Relaxed structures: amorphous SiO2/HfO2 with an oxide layer of 50% Ac and 50% Tm

Each slab has the added oxide between SiO2 below and HfO2 above. Learned potentials melted, quenched and relaxed it. DFT then relaxed only its middle, for up to 12 steps.

A slab (Ac4Hf24O108Si24Tm4), relaxed in r2SCAN:
164
Lattice="10.5 0 0 0 10.5 0 0 0 30" pbc="T T F"
O 7.549 8.555 5.403
O 10.416 8.448 5.54
O 9.002 6.321 5.584
O 5.518 10.246 5.747
O 6.22 2.295 5.934
Si 8.935 7.883 5.944
O 3.552 1.296 6.044
O 8.865 1.651 6.127
O 2.024 6.709 6.197
O 2.268 9.375 6.156
O 0.997 1.225 6.273
O 0.493 4.634 6.343
Si 5.123 1.172 6.425
O 8.237 4.099 6.394
Si 1.264 8.144 6.443
Si 6.49 9.203 6.482
Si 7.66 2.62 6.646
Si 9.44 5.14 6.612
Si 2.34 0.419 6.678
Si 10.136 1.412 7.098
Si 1.809 5.321 7.063
O 5.609 8.139 7.337
O 3.163 4.462 7.365
O 7.305 10.165 7.53
O 8.773 8.165 7.552
O 9.89 0.076 7.976
O 0.75 8.021 7.992
O 5.156 1.197 8.062
O 10.246 2.674 8.126
O 9.471 5.821 8.09
O 2.434 0.303 8.288
O 7.465 2.416 8.25
Si 8.641 9.618 8.254
O 1.423 5.681 8.616
O 5.323 3.706 8.762
Si 4.047 4.688 8.757
O 4.529 6.225 8.769
Si 0.167 6.698 8.789
Si 5.025 7.752 8.813
Si 6.013 2.256 8.959
O 3.753 8.69 9.23
Si 2.97 10.031 9.592
Si 10.341 2.366 9.846
O 8.372 9.518 9.82
O 6.129 8.064 9.944
O 1.387 2.823 10.112
O 3.268 4.583 10.134
O 10.41 7.04 10.315
O 3.999 0.343 10.514
O 6.053 1.86 10.543
O 1.673 9.752 10.515
O 9.073 2.929 10.586
O 10.115 0.826 10.813
Si 7.354 8.661 10.783
Si 2.433 3.602 11.089
O 8.12 7.413 11.421
Tm 7.935 1.326 11.53
Si 4.644 1.449 11.482
O 3.587 2.608 11.626
Si 0.61 10.222 11.564
Si 9.721 7.451 11.727
O 7.04 9.762 11.886
O 10.122 9.017 11.973
O 1.683 4.285 12.28
O 5.184 0.914 12.826
O 1.251 0.208 13.001
O 10.049 6.591 12.981
O 7.886 2.116 13.393
Ac 5.213 9.151 13.629
Ac 10.455 4.379 13.781
O 3.783 6.956 13.895
O 1.744 8.573 14.591
Si 1.119 10.123 14.572
Si 7.028 1.994 14.754
Si 2.54 7.155 14.877
O 5.84 3.068 14.986
O 1.394 6.057 15.149
O 10.117 10.091 15.148
O 6.488 0.502 15.201
O 8.752 5.456 15.45
O 2.003 0.461 15.637
Ac 5.589 5.834 15.622
O 6.628 8.009 15.594
O 4.363 9.581 15.737
O 0.119 2.97 15.873
O 8.109 2.291 15.97
Ac 9.546 7.744 16.174
O 3.216 7.099 16.375
O 3.197 4.008 16.53
Hf 8.982 4.025 16.829
Hf 6.269 9.654 16.836
Tm 9.44 0.86 16.891
Tm 1.869 2.307 17.024
Tm 5.296 2.454 17.023
Hf 2.97 9.596 17.137
O 8.236 9.649 17.175
O 6.924 4.228 17.266
Hf 2.197 5.499 17.364
O 1.222 8.384 17.405
O 3.578 1.018 17.661
O 0.161 5.198 17.66
O 5.31 6.317 17.927
O 0.711 0.771 18.134
O 4.745 8.972 18.142
O 6.052 0.783 18.163
O 9.453 2.792 18.358
O 4.823 3.689 18.648
O 9.604 7.664 18.72
O 1.922 3.886 18.992
Hf 6.36 5.048 19.03
O 2.749 6.692 19.102
Hf 1.103 7.889 19.332
O 2.583 9.528 19.368
O 8.396 5.01 19.527
Hf 4.553 0.409 19.65
Hf 10.379 4.006 19.648
Hf 4.7 7.484 19.645
O 6.794 7.075 19.729
Hf 1.155 0.544 20.046
O 2.845 1.626 20.077
Hf 3.664 3.513 20.212
Hf 8.697 6.893 20.219
O 4.93 5.476 20.51
O 0.143 5.947 20.509
O 5.201 2.138 20.59
O 0.238 2.254 20.6
O 0.274 9.25 20.574
O 5.216 9.23 20.583
O 3.98 0.437 22.22
O 9.23 0.435 22.212
O 3.975 3.94 22.222
O 9.227 3.943 22.212
O 3.976 7.437 22.221
O 9.227 7.435 22.212
O 1.257 0.432 22.411
O 6.504 0.434 22.413
O 1.254 3.931 22.414
O 6.502 3.936 22.417
O 1.255 7.431 22.416
O 6.503 7.434 22.418
Hf 0.145 2.181 22.696
Hf 5.392 2.184 22.706
Hf 0.141 5.682 22.699
Hf 5.389 5.685 22.707
Hf 0.144 9.181 22.697
Hf 5.393 9.185 22.705
Hf 2.727 0.431 23.803
Hf 7.981 0.433 23.797
Hf 2.725 3.93 23.806
Hf 7.979 3.935 23.799
Hf 2.726 7.431 23.806
Hf 7.98 7.433 23.801
O 1.58 2.179 24.227
O 4.022 2.184 24.177
O 6.835 2.184 24.227
O 9.274 2.187 24.166
O 1.579 5.679 24.229
O 4.02 5.685 24.18
O 6.833 5.684 24.23
O 9.273 5.687 24.173
O 1.58 9.183 24.227
O 4.022 9.183 24.177
O 6.834 9.186 24.228
O 9.275 9.183 24.168

A slab (Ac4Hf24O108Si24Tm4), relaxed in r2SCAN:
164
Lattice="10.5 0 0 0 10.5 0 0 0 29" pbc="T T F"
O 6.747 2.186 5.148
O 5.884 4.93 5.062
O 7.482 9.965 5.214
O 4.007 6.961 5.347
O 6.456 7.503 5.36
O 4.28 2.982 5.511
O 2.395 1.121 5.63
O 2.08 8.963 5.554
Si 5.82 3.424 5.718
O 1.711 3.65 5.714
O 1.597 6.34 5.684
Si 5.43 6.338 5.79
Si 7.099 0.85 6.015
Si 2.645 7.499 6.036
Si 7.484 8.54 6.026
O 9.919 5.189 6.133
O 8.898 7.745 6.073
Si 2.865 2.581 6.151
Si 1.023 4.974 6.325
Si 1.762 10.338 6.385
O 0.201 0.15 6.714
O 5.765 0.5 6.914
O 8.332 1.097 7.035
Si 9.241 6.435 6.963
O 6.34 3.605 7.259
O 5.428 6.012 7.405
O 2.886 7.628 7.641
O 7.07 8.876 7.574
O 7.943 5.783 7.654
Si 9.657 0.679 7.845
O 3.097 2.569 7.75
O 2.472 10.2 7.829
O 1.308 4.886 7.927
Si 6.574 5.019 8.041
O 10.321 6.966 8.084
Si 6.027 9.979 8.165
O 10.076 2.051 8.639
Si 3.154 8.936 8.562
O 4.735 9.194 8.693
O 9.426 9.995 8.916
Si 0.575 5.837 9
Si 3.283 2.184 9.312
O 6.456 0.516 9.37
O 4.782 2.759 9.632
O 6.461 5.075 9.627
O 1.725 6.434 9.906
O 3.507 0.714 10.04
O 1.897 2.724 9.99
Si 0.382 2.105 10.102
O 10.05 5.19 10.063
O 2.629 8.754 10.085
Si 5.971 1.792 10.246
Si 9.878 9.891 10.486
O 0.497 0.585 10.643
O 7.179 2.789 10.59
O 0.11 8.452 10.746
Si 1.559 7.756 10.798
Si 6.812 4.322 10.997
O 10.109 2.97 11.242
Si 4.21 0.174 11.428
Si 9.729 4.529 11.519
O 5.061 9.297 11.485
O 8.692 10.092 11.502
O 5.406 1.29 11.713
O 8.142 4.863 11.725
O 5.568 4.502 12.002
O 2.024 7.319 12.253
O 3.192 0.091 12.69
O 10.31 5.043 12.941
Tm 3.789 8.331 12.889
Ac 7.291 9.627 13.272
Si 5.391 4.97 13.559
O 4.682 6.452 13.589
O 8.531 7.745 13.978
Ac 2.155 5.589 14.244
O 6.862 4.977 14.265
O 4.462 3.948 14.425
O 5.067 9.381 14.439
Hf 8.855 5.966 14.491
O 2.531 7.947 14.679
Ac 3.89 0.974 14.912
O 0.163 6.395 15.313
O 8.104 10.466 15.509
O 5.967 1.709 15.636
Tm 4.285 8.015 15.921
Ac 0.611 8.617 15.953
Tm 6.378 4.038 16.227
Si 7.379 1.177 16.259
O 8.116 2.637 16.309
O 8.071 5.879 16.318
O 3.478 6.083 16.354
O 3.089 9.787 16.43
O 7.176 0.75 17.892
O 4.747 4.019 17.885
O 9.763 8.039 17.95
O 9.766 0.75 18.129
O 4.508 1.01 18.147
O 9.838 4.539 18.134
O 1.914 7.887 18.069
O 4.475 8.03 18.076
O 2.012 1.058 18.221
O 7.237 4.451 18.206
O 7.249 7.98 18.239
O 2.133 4.372 18.255
Hf 3.218 6.147 18.324
Hf 8.523 6.155 18.328
Tm 8.697 2.736 18.425
Hf 3.306 9.81 18.492
Hf 8.574 9.642 18.582
Hf 3.332 2.671 18.667
Hf 0.618 0.927 19.704
Hf 5.908 0.948 19.699
Hf 5.916 4.369 19.703
Hf 0.645 4.474 19.69
O 4.754 6.084 19.665
Hf 0.635 7.897 19.706
Hf 5.871 7.886 19.672
O 9.974 6.267 19.878
O 4.799 9.697 19.92
O 10.14 2.684 19.959
O 9.984 9.605 20.023
O 7.262 2.595 20.093
O 4.737 2.666 20.103
O 2.018 6.22 20.117
O 7.255 6.157 20.113
O 2.029 9.673 20.1
O 7.299 9.788 20.144
O 2.073 2.694 20.224
O 0.888 0.939 21.816
O 6.139 0.937 21.818
O 0.884 4.427 21.826
O 6.135 4.426 21.82
O 0.886 7.925 21.816
O 6.137 7.927 21.814
O 3.412 0.93 22.007
O 8.662 0.933 22.015
O 3.409 4.426 22.02
O 8.66 4.43 22.023
O 3.408 7.923 22.005
O 8.659 7.931 22.011
Hf 2.292 2.677 22.306
Hf 7.544 2.681 22.308
Hf 2.292 6.174 22.305
Hf 7.544 6.179 22.303
Hf 2.297 9.677 22.293
Hf 7.547 9.681 22.302
Hf 4.878 0.926 23.398
Hf 10.132 0.931 23.401
Hf 4.88 4.425 23.403
Hf 10.128 4.429 23.41
Hf 4.877 7.924 23.393
Hf 10.128 7.93 23.398
O 0.92 2.676 23.78
O 3.729 2.672 23.832
O 6.168 2.679 23.777
O 8.98 2.679 23.837
O 0.919 6.181 23.777
O 3.73 6.179 23.829
O 6.168 6.178 23.77
O 8.979 6.185 23.831
O 0.92 9.681 23.761
O 3.729 9.674 23.819
O 6.168 9.678 23.765
O 8.981 9.68 23.829

A slab (Ac4Hf24O108Si24Tm4), relaxed in r2SCAN:
164
Lattice="10.5 0 0 0 10.5 0 0 0 30" pbc="T T F"
O 0.84 8.941 5.484
O 9.098 7.178 5.727
O 3.725 9.862 5.748
O 5.346 7.885 5.803
O 6.382 10.398 5.938
O 8.989 4.465 5.989
O 1.665 0.791 6.051
O 8.192 1.866 6.144
O 2.261 3.598 6.216
O 4.191 5.452 6.18
O 6.791 5.821 6.204
Si 2.143 9.735 6.189
Si 9.937 8.491 6.263
Si 5.168 9.394 6.371
O 8.937 9.77 6.353
Si 8.383 5.905 6.473
Si 5.375 6.476 6.602
Si 7.77 0.373 6.652
Si 1.586 2.216 6.813
Si 9.028 3.075 6.841
O 0.037 2.566 7.019
Si 2.922 4.879 7.007
O 1.899 6.135 7.246
O 2.336 8.826 7.55
O 10.449 7.977 7.718
Si 1.474 7.513 8.026
O 5.347 9.317 8
O 8.534 5.994 8.099
O 7.542 0.557 8.248
O 2.355 1.893 8.2
O 5.153 6.781 8.199
O 8.458 3.424 8.339
O 3.437 4.273 8.438
Si 5.214 8.133 9.114
Si 8.52 4.809 9.209
Si 2.932 2.97 9.253
O 1.629 7.307 9.594
Si 7.153 10.14 9.594
O 6.678 8.479 9.79
O 9.965 4.86 9.99
O 5.81 0.276 10.211
O 4.069 2.29 10.163
O 1.765 3.507 10.217
O 7.374 4.979 10.321
O 4.077 8.162 10.283
O 8.497 10.232 10.463
Si 2.625 7.354 10.833
O 6.539 2.596 10.93
Si 5.292 1.593 10.963
Si 0.514 4.149 11.051
O 3.344 6.01 11.247
O 10.231 2.855 11.642
Si 6.893 4.022 11.582
O 0.284 10.309 11.799
Tm 5.281 6.842 11.894
Si 9.161 10.328 11.931
O 1.849 8.163 12.029
O 5.588 4.805 12.064
O 1.093 5.069 12.229
O 4.899 1.174 12.458
O 8.62 1.14 12.689
O 8.03 3.764 12.699
O 8.723 9.03 12.77
Si 1.349 9.596 12.794
Si 9.237 2.649 12.893
O 2.758 10.325 12.947
Tm 3.469 4.398 12.978
O 2.707 2.387 13.331
O 6.733 7.483 13.257
Si 3.654 1.083 13.515
O 4.076 6.878 13.612
Si 8.248 7.819 13.711
O 9.256 6.571 13.794
Ac 1.22 6.654 14.195
O 0.628 9.222 14.201
O 9.92 2.728 14.333
O 4.973 3.574 14.27
O 2.437 4.795 14.781
O 4.051 0.834 15.059
Tm 5.444 7.457 15.07
O 8.028 8.246 15.289
Si 5.771 3.97 15.562
Ac 2.067 2.724 15.727
O 6.03 5.603 15.731
O 7.325 3.458 15.754
Hf 9.675 9.514 16.048
O 8.105 0.312 16.116
Ac 8.633 5.713 16.148
Tm 9.024 2.235 16.237
O 0.276 0.697 16.495
O 0.039 7.614 16.478
O 10.469 4.018 16.654
O 4.925 3.395 16.88
O 5.014 8.429 16.889
Ac 5.749 0.5 17.085
O 9.616 9.411 18.115
O 1.738 2.379 18.345
O 7.054 5.875 18.306
O 9.632 2.298 18.389
O 6.915 2.444 18.382
O 1.665 5.854 18.401
O 9.66 5.866 18.39
O 6.875 9.264 18.445
O 1.651 9.357 18.432
O 4.505 5.852 18.505
Hf 0.371 0.6 18.623
Hf 5.745 4.179 18.629
Hf 0.389 7.6 18.579
Hf 5.705 7.565 18.586
Hf 0.319 4.123 18.684
O 3.982 0.607 19.273
O 4.212 3.786 19.834
O 4.187 7.918 19.837
Hf 2.965 2.262 19.948
Hf 8.187 2.268 19.931
Hf 2.999 5.869 19.86
Hf 8.188 9.417 19.92
Hf 2.944 9.453 19.939
Hf 8.318 5.891 19.974
O 9.443 7.699 20.036
O 9.464 0.532 20.085
O 9.398 4.09 20.137
O 1.697 7.568 20.348
O 1.625 0.634 20.406
O 1.707 4.121 20.358
O 6.889 4.176 20.38
O 6.9 7.532 20.389
O 6.979 0.613 20.458
O 8.065 2.366 22.045
O 8.068 5.852 22.045
O 8.062 9.354 22.044
O 2.816 2.355 22.053
O 2.818 5.861 22.052
O 2.814 9.357 22.053
O 0.29 2.359 22.239
O 5.538 2.359 22.24
O 0.293 5.86 22.244
O 5.541 5.858 22.237
O 0.288 9.359 22.239
O 5.537 9.359 22.24
Hf 1.407 0.609 22.535
Hf 6.654 0.609 22.528
Hf 1.41 4.109 22.535
Hf 6.661 4.108 22.53
Hf 1.409 7.61 22.537
Hf 6.657 7.609 22.527
Hf 4.076 2.357 23.635
Hf 9.323 2.358 23.629
Hf 4.078 5.857 23.633
Hf 9.322 5.856 23.631
Hf 4.072 9.357 23.636
Hf 9.321 9.357 23.628
O 2.781 0.607 24.007
O 8.031 0.61 23.993
O 2.787 4.11 24.005
O 8.034 4.11 24.006
O 2.784 7.61 24.009
O 8.032 7.606 23.997
O 5.224 0.608 24.06
O 10.471 0.608 24.057
O 5.228 4.107 24.058
O 10.475 4.106 24.059
O 5.226 7.607 24.056
O 10.473 7.61 24.06

A slab (Ac4Hf24O108Si24Tm4), relaxed in r2SCAN:
164
Lattice="10.5 0 0 0 10.5 0 0 0 29" pbc="T T F"
O 9.739 0.756 5.068
O 1.187 9.284 5.198
O 9.006 8.667 5.396
O 8.738 3.546 5.495
O 8.251 6.157 5.48
Si 10.173 9.781 5.654
O 3.973 8.956 5.797
O 6.047 0.08 5.913
O 2.245 6.961 5.855
Si 9.345 2.083 5.979
O 5.645 2.652 6.005
O 3.972 4.904 6.004
O 6.487 8.022 6.066
Si 2.411 8.58 6.07
Si 8.047 7.609 6.193
Si 8.325 4.835 6.417
O 3.032 2.526 6.522
Si 5.438 9.182 6.473
O 0.265 2.458 6.645
Si 4.377 3.445 6.636
Si 6.451 1.424 6.717
O 8.058 1.578 6.839
Si 2.793 5.747 6.783
Si 1.647 2.975 7.277
O 1.712 4.614 7.255
O 6.914 4.845 7.263
O 10.213 9.863 7.275
O 9.506 5.06 7.529
O 2.159 9.079 7.606
O 8.411 7.379 7.802
O 3.34 6.514 8.096
O 5.422 9.258 8.116
O 5.941 1.275 8.25
O 4.755 3.789 8.197
O 0.404 7.352 8.199
Si 0.667 8.96 8.219
Si 9.608 6.411 8.428
Si 6.05 4.673 8.644
O 1.731 2.239 8.706
Si 5.831 10.446 9.189
O 5.617 6.075 9.31
Si 4.073 6.531 9.499
O 7.032 3.855 9.609
O 0.459 9.387 9.772
O 9.357 6.101 9.97
O 7.245 10.471 10.029
O 3.737 7.948 10.118
Si 1.7 2.368 10.336
O 4.727 10.347 10.376
O 3.403 5.466 10.541
O 3.216 2.827 10.813
O 0.537 3.249 10.916
O 1.584 0.865 11.037
Si 0.368 10.263 11.14
Si 6.965 3.732 11.199
Si 4.464 8.942 11.213
O 9.458 0.58 11.285
Si 7.829 0.62 11.399
Si 3.825 4.173 11.425
O 7.476 2.248 11.596
O 5.428 4.009 11.644
Si 9.078 6.046 11.575
O 5.726 8.217 11.808
O 8.024 4.761 11.87
O 8.59 7.401 12.196
O 10.428 5.548 12.317
O 3.279 9.094 12.277
Ac 1.744 7.157 12.508
O 0.686 9.462 12.492
O 7.302 0.088 12.812
O 3.124 4.582 12.839
Ac 10.017 3.25 13.102
Tm 2.548 0.244 13.397
O 1.967 2.352 13.674
Ac 6.989 8.194 13.783
O 4.534 0.246 14.074
Si 3.059 3.48 14.087
Tm 6.322 1.451 14.285
O 4.571 2.985 14.388
O 7.95 2.938 14.563
O 1.276 7.123 14.796
O 9.975 4.739 15.213
O 2.325 9.884 15.337
O 2.539 4.317 15.36
O 6.946 5.832 15.419
O 5.07 8.03 15.568
O 9.07 9.295 15.575
O 6.627 10.283 15.611
Hf 1.03 5.556 16.036
Hf 4.297 9.93 15.98
Hf 8.114 4.278 16.093
Tm 0.595 8.831 16.099
Tm 4.636 3.42 16.607
Si 7.815 9.63 16.563
O 4.402 1.276 16.811
Hf 5.935 6.76 16.899
O 6.674 3.197 17.065
O 4.249 5.618 17.179
O 7.257 8.265 17.212
O 0.608 7.072 17.374
O 9.276 3.551 17.68
O 8.098 0.151 17.757
O 1.381 4.581 17.808
O 3.946 9.306 17.935
O 7.481 5.492 17.982
O 0.424 9.524 18.164
O 3.987 3.419 18.598
Hf 3.035 5.108 18.804
O 1.367 1.854 18.944
Hf 7.519 3.324 19.022
Hf 0.186 3.488 19.194
O 5.637 7.08 19.156
Ac 3.934 1.235 19.338
Hf 0.517 7.811 19.309
O 6.391 1.731 19.443
O 2.517 7.041 19.448
Hf 7.564 0.178 19.631
O 9.325 6.971 19.626
Hf 4.144 8.298 19.577
Hf 0.35 0.359 19.668
O 9.207 1.704 19.656
Hf 7.478 6.237 19.823
O 9.031 4.394 20.125
O 6.253 4.524 20.078
O 2.133 9.704 20.143
O 5.73 9.692 20.108
O 1.886 4.289 20.198
O 9.273 9.599 20.179
O 0.475 8.14 21.75
O 3.995 8.142 21.747
O 0.46 2.89 21.752
O 3.985 2.89 21.754
O 7.473 2.888 21.758
O 7.485 8.139 21.752
O 0.476 0.168 21.943
O 3.981 0.169 21.941
O 7.479 0.169 21.95
O 0.477 5.415 21.95
O 3.983 5.417 21.951
O 7.479 5.418 21.956
Hf 2.228 4.309 22.235
Hf 5.731 4.304 22.243
Hf 9.225 4.303 22.241
Hf 2.229 9.559 22.227
Hf 5.731 9.555 22.231
Hf 9.227 9.554 22.233
Hf 0.472 1.641 23.335
Hf 3.977 1.64 23.336
Hf 7.475 1.641 23.343
Hf 0.481 6.893 23.336
Hf 3.986 6.895 23.335
Hf 7.483 6.895 23.342
O 2.22 2.939 23.702
O 5.725 2.937 23.72
O 9.219 2.938 23.718
O 2.236 8.193 23.699
O 5.736 8.191 23.71
O 9.232 8.19 23.713
O 2.226 0.5 23.753
O 5.722 0.494 23.758
O 9.228 0.495 23.761
O 5.73 5.749 23.767
O 9.234 5.747 23.765
O 2.232 5.753 23.759

A slab (Ac4Hf24O108Si24Tm4), relaxed in r2SCAN:
164
Lattice="10.5 0 0 0 10.5 0 0 0 29" pbc="T T F"
O 8.508 2.124 5.229
O 8 7.351 5.24
O 0.157 7.94 5.197
O 2.84 7.321 5.279
O 0.565 1.267 5.384
O 5.411 6.386 5.444
O 2.162 9.77 5.394
O 5.884 2.443 5.469
O 3.276 1.653 5.6
O 7.429 4.682 5.598
O 9.048 9.944 5.595
Si 1.643 8.293 5.777
Si 9.2 8.319 5.846
Si 9.534 1 5.862
Si 7.337 3.072 5.903
Si 6.974 6.236 5.916
Si 1.981 0.748 6.009
Si 3.934 6.487 6.139
Si 4.66 1.943 6.419
O 3.195 5.057 6.364
O 4.979 0.571 7.234
O 9.196 7.953 7.449
O 1.437 8.235 7.373
O 9.583 1.3 7.466
O 7.467 2.858 7.511
O 4.41 3.12 7.508
O 7.012 6.582 7.517
O 4.149 7.168 7.58
O 1.915 0.639 7.655
Si 3.121 4.091 7.652
O 1.792 3.168 7.784
O 7.395 0.229 8.081
Si 8.22 1.629 8.269
Si 5.835 0.018 8.487
Si 8.152 7.243 8.477
Si 1.863 1.843 8.746
O 5.731 8.901 8.739
Si 4.408 7.993 8.935
O 3.161 4.869 9.05
Si 1.657 8.409 8.951
O 3.165 9.012 9.138
O 0.479 9.303 9.578
O 3.18 1.875 9.662
O 8.447 2.235 9.722
O 1.69 6.963 9.73
O 5.496 0.807 9.841
O 0.738 1.42 9.825
O 8.27 7.379 9.977
O 4.352 6.855 10.101
Si 2.935 5.992 10.164
Si 0.665 0.019 10.663
Si 4.434 1.733 10.683
Si 8.614 3.49 10.78
O 9.947 4.366 10.775
O 7.449 4.646 10.887
O 4.939 3.145 11.132
O 2.009 10.035 11.448
O 2.735 5.384 11.628
O 10.065 0.176 11.766
Ac 9.091 6.356 12.037
O 4.296 8.723 12.03
O 4.032 0.914 12.072
Tm 5.7 4.793 12.116
O 8.402 2.631 12.179
O 6.745 9.608 12.296
Si 3.33 9.968 12.363
O 6.373 6.907 12.569
Si 5.781 8.421 12.764
Tm 8.497 10.402 13.038
Si 2.664 5.34 13.29
O 9.104 8.338 13.546
Si 8.235 3.361 13.648
O 4.22 5.419 13.721
O 6.767 4.011 13.786
O 1.954 4 13.872
O 9.3 4.568 13.91
O 1.729 6.565 13.852
O 2.832 9.933 13.935
Ac 1.46 1.616 14.334
O 5.382 8.502 14.35
O 8.746 1.975 14.405
O 9.924 0.001 15.201
Tm 5.465 6.495 15.195
Tm 2.013 8.273 15.19
O 7.587 10.152 15.195
Hf 8.898 8.535 15.543
Si 8.503 0.978 15.73
Ac 0.441 5.05 15.684
O 3.592 7.204 15.934
O 7.357 7.276 15.912
Ac 5.222 10.487 15.858
O 6.952 1.825 16.013
O 0.331 2.679 16.003
O 0.151 7.571 15.988
O 3.279 1.55 16.128
O 8.951 1.149 17.321
O 5.409 6.081 17.546
O 2.117 8.869 17.522
O 5.312 8.684 17.642
O 8.845 8.66 17.627
O 5.226 3.208 17.839
O 8.825 3.63 17.802
O 1.794 3.669 17.78
O 8.994 6.202 17.847
O 1.746 6.307 17.809
Hf 7.137 2.346 17.934
Hf 0.002 2.366 17.925
Hf 3.315 2.249 18.017
Hf 3.648 7.301 17.965
Hf 7.213 7.354 18.044
Hf 0.037 7.537 18.199
O 6.455 0.6 18.401
O 1.412 1.112 18.527
O 3.824 0.54 18.944
Hf 5.344 4.707 19.293
Hf 2.039 9.889 19.299
Hf 1.827 4.907 19.408
Hf 8.88 4.865 19.413
Hf 5.451 9.774 19.395
O 3.664 5.893 19.455
O 7.068 5.851 19.466
O 0.108 6.015 19.699
O 0.406 8.751 19.723
O 7.091 3.349 19.782
O 0.085 3.415 19.758
O 3.535 3.397 19.8
O 6.946 8.485 19.755
O 3.642 8.578 19.751
O 1.879 4.564 21.468
O 5.376 4.57 21.466
O 8.878 4.564 21.463
O 1.88 9.812 21.467
O 5.377 9.819 21.464
O 8.874 9.815 21.464
O 1.877 2.035 21.66
O 5.376 2.042 21.658
O 8.878 2.038 21.66
O 1.877 7.285 21.661
O 5.377 7.292 21.664
O 8.877 7.287 21.655
Hf 0.128 3.152 21.949
Hf 3.626 3.155 21.949
Hf 7.128 3.156 21.947
Hf 0.128 8.401 21.946
Hf 7.128 8.406 21.947
Hf 3.626 8.404 21.951
Hf 5.376 0.569 23.048
Hf 8.876 0.567 23.049
Hf 8.876 5.818 23.047
Hf 1.876 0.565 23.051
Hf 1.876 5.815 23.053
Hf 5.376 5.819 23.052
O 0.127 4.522 23.421
O 3.628 4.523 23.424
O 7.127 4.524 23.421
O 0.125 9.771 23.418
O 3.628 9.773 23.424
O 7.127 9.774 23.422
O 0.127 1.713 23.479
O 3.626 1.715 23.475
O 7.126 1.716 23.473
O 0.124 6.964 23.476
O 3.625 6.965 23.479
O 7.13 6.966 23.474

A slab (Ac4Hf24O108Si24Tm4), relaxed in r2SCAN:
164
Lattice="10.5 0 0 0 10.5 0 0 0 30" pbc="T T F"
O 2.934 7.616 5.283
O 2.021 5.082 5.436
O 2.283 10.496 5.651
O 10.009 3.853 5.802
O 4.697 5.555 5.841
Si 3.159 6.142 5.967
O 1.854 2.555 6.056
O 7.084 4.106 6.057
Si 1.091 3.98 6.235
Si 2.674 8.983 6.165
O 6.705 0.15 6.415
Si 2.622 1.268 6.635
O 4.266 1.364 6.622
Si 8.585 3.684 6.648
O 9.384 10.019 6.612
Si 6.032 5.204 6.731
O 4.204 9.258 6.742
Si 5.177 0.056 7.022
O 8.49 2.088 6.992
O 6.965 6.523 6.984
O 1.292 8.655 6.996
Si 8.154 0.487 7.143
O 9.471 7.399 7.215
Si 10.236 8.835 7.407
O 2.877 6.383 7.554
O 1.141 4.42 7.801
O 8.774 4.814 7.828
Si 8.352 6.4 7.847
O 2.164 1.002 8.194
O 5.543 4.683 8.205
Si 2.068 5.465 8.617
O 5.476 10.496 8.585
O 8.065 0.122 8.721
O 10.206 9.215 8.988
O 3.184 4.489 9.217
O 8.306 6.803 9.413
Si 4.691 4.939 9.537
Si 2.261 1.056 9.812
Si 9.156 10.11 9.811
O 1.356 6.207 9.861
Si 4.979 0.005 10.127
O 4.743 6.475 10.058
O 3.852 1.157 10.237
O 1.518 2.456 10.24
O 9.518 1.009 10.508
O 4.253 9.077 10.556
O 1.625 10.371 10.64
O 6.578 8.1 10.743
O 4.957 3.93 10.773
Si 8.084 7.572 10.819
O 8.818 9.045 11.002
Si 5.066 7.72 11.062
O 6.16 0.316 11.243
Si 1.439 5.834 11.468
Si 1.301 2.954 11.744
O 8.538 3.27 11.745
O 0.616 4.436 11.75
Si 9.195 1.848 11.828
O 2.993 5.45 11.845
Si 3.907 4.128 12.014
O 8.387 6.725 12.133
O 2.794 2.974 12.425
O 0.913 7.003 12.369
O 0.232 1.978 12.541
Ac 2.074 9.065 12.528
O 4.805 7.564 12.632
Si 6.747 0.364 12.759
O 8.308 0.904 12.859
O 4.998 4.232 13.176
Tm 8.672 4.837 13.174
O 5.845 1.542 13.54
O 6.822 9.451 13.536
O 0.177 9.782 13.912
Si 5.75 3.121 14.048
Tm 8.927 8.62 14.118
O 3.831 9.702 14.114
O 7.16 3.734 14.502
O 10.081 3.89 14.526
Hf 5.193 8.29 14.598
O 9.146 6.529 14.671
Ac 10.361 1.358 15.099
O 3.838 6.978 15.108
O 4.751 2.93 15.312
Tm 4.139 0.726 15.498
O 2.202 1.74 15.849
Hf 10.336 5.385 15.781
O 5.607 9.81 16.047
O 8.831 9.902 15.969
O 0.865 7.163 16.173
O 6.468 7.151 16.168
O 1.783 4.782 16.301
Hf 2.757 6.704 16.666
Hf 3.044 3.347 16.788
Ac 6.598 3.833 17.05
O 9.072 4.744 17.139
O 2.937 8.713 17.143
O 4.703 1.874 17.415
O 4.246 5.01 17.433
Tm 7.054 10.293 17.443
O 7.946 1.806 17.669
Ac 10.369 8.765 17.703
Si 6.763 7.212 17.759
O 7.81 8.396 18.141
O 7.225 5.813 18.52
O 5.334 7.381 18.602
O 2.599 3.025 18.688
O 10.485 0.5 18.797
O 2.77 6.78 18.812
O 10.414 3.462 18.941
O 10.464 6.635 18.921
Hf 3.867 8.862 18.895
Hf 9.212 5.116 19.121
O 5.373 10.255 19.095
O 2.77 0.049 19.189
Hf 4.186 1.576 19.291
Hf 9.088 1.847 19.332
O 5.309 3.672 19.547
Hf 4.527 5.579 19.47
O 0.847 8.727 20.154
O 8.098 3.734 20.255
O 8.018 0.493 20.353
Hf 1.417 3.476 20.364
Hf 1.457 6.859 20.422
Hf 1.185 0.146 20.528
O 2.854 5.082 20.601
O 2.627 1.819 20.811
O 3.522 8.196 20.774
O 0.116 5.14 20.927
O 5.293 1.609 21.007
O 0.018 1.862 21.003
O 5.371 5.558 21.425
Hf 6.307 3.557 21.451
Hf 6.498 0.015 21.701
O 8.049 6.923 22.042
O 5.955 8.431 22.278
O 2.427 10.239 22.277
O 7.343 2.108 22.394
O 2.063 3.595 22.402
O 2.281 6.855 22.417
O 10.438 10.214 22.4
Hf 3.639 1.603 22.539
Hf 9.245 1.46 22.691
O 4.687 3.421 22.691
Hf 3.581 5.216 22.716
Hf 9.278 5.283 22.656
O 10.324 7.073 22.654
Hf 3.87 8.64 22.725
O 9.933 3.379 22.896
O 4.866 0.064 22.963
Hf 8.94 8.582 23.062
O 7.938 10.376 23.059
O 7.369 4.795 23.436
Hf 6.495 6.66 23.515
O 4.5 6.806 23.777
Hf 1.246 10.313 23.989
Hf 1.07 3.428 24.096
Hf 1.184 6.966 24.115
O 2.458 1.645 24.202
O 10.454 1.463 24.384
O 2.45 5.07 24.425
O 10.474 5.253 24.436
O 2.539 8.691 24.355
O 7.771 7.786 24.467
O 0.012 8.723 24.54
